Relaxed structures: In0.0625Ga0.9375As/In0.1875Ga0.8125As on GaAs(001)

Each layer is strained to the substrate's lattice, and an alloy is one quasirandom cell.

A superlattice of the two layers (As48Ga42In6), relaxed in r2SCAN:
96
Lattice="7.9917 0 0 0 7.9917 0 0 0 34.5422" pbc="T T T"
In 0 0 0.672
Ga 3.996 0 0.689
Ga 0 3.996 0.684
Ga 3.996 3.996 0.73
As 1.988 3.996 2.13
As 6.004 3.996 2.13
As 2.084 0 2.193
As 5.908 0 2.193
Ga 2.009 2.01 3.57
Ga 5.983 2.01 3.57
Ga 2.009 5.982 3.57
Ga 5.983 5.982 3.57
As 0 1.996 4.975
As 3.996 2.01 4.992
As 0 5.996 4.975
As 3.996 5.982 4.992
Ga 0 0 6.396
Ga 3.996 0 6.396
Ga 0 3.996 6.395
Ga 3.996 3.996 6.395
As 1.997 0 7.817
As 5.995 0 7.817
As 2.011 3.996 7.8
As 5.981 3.996 7.8
Ga 2.012 2.008 9.222
Ga 5.979 2.008 9.222
Ga 2.012 5.983 9.222
Ga 5.979 5.983 9.222
As 0 2.081 10.596
As 0 5.911 10.596
As 3.996 1.985 10.668
As 3.996 6.007 10.668
In 0 0 12.121
Ga 3.996 0 12.123
Ga 0 3.996 12.092
Ga 3.996 3.996 12.065
As 2.017 3.996 13.499
As 5.975 3.996 13.499
As 2.089 0 13.636
As 5.903 0 13.636
Ga 2.032 2.04 14.977
Ga 5.96 2.04 14.977
Ga 2.032 5.952 14.977
Ga 5.96 5.952 14.977
As 0 2.092 16.338
As 0 5.9 16.338
As 3.996 2.023 16.436
As 3.996 5.969 16.436
Ga 3.996 0 17.829
In 0 0 17.862
Ga 0 3.996 17.86
Ga 3.996 3.996 17.867
As 2.014 3.996 19.288
As 5.978 3.996 19.288
As 2.112 0 19.355
As 5.879 0 19.355
Ga 2.053 2.012 20.733
Ga 5.939 2.012 20.733
Ga 2.053 5.98 20.733
Ga 5.939 5.98 20.733
As 0 1.997 22.035
As 0 5.995 22.035
As 3.996 2.01 22.242
As 3.996 5.981 22.242
In 0 0 23.664
Ga 3.996 0 23.676
In 0 3.996 23.666
Ga 3.996 3.996 23.674
As 2.088 0 25.201
As 5.904 0 25.201
As 2.102 3.996 25.186
As 5.89 3.996 25.186
Ga 2.051 2.007 26.601
Ga 5.941 2.007 26.601
Ga 2.051 5.985 26.601
Ga 5.941 5.985 26.601
As 0 2.081 27.936
As 0 5.911 27.936
As 3.996 1.984 28.087
As 3.996 6.007 28.087
Ga 0 3.996 29.448
In 0 0 29.477
Ga 3.996 0 29.528
Ga 3.996 3.996 29.469
As 2.008 3.996 30.879
As 5.983 3.996 30.879
As 2.078 0 31.019
As 5.913 0 31.019
Ga 2.031 2.041 32.359
Ga 5.961 2.041 32.359
Ga 2.031 5.951 32.359
Ga 5.961 5.951 32.359
As 0 2.096 33.709
As 0 5.895 33.709
As 3.996 2.024 33.829
As 3.996 5.968 33.829
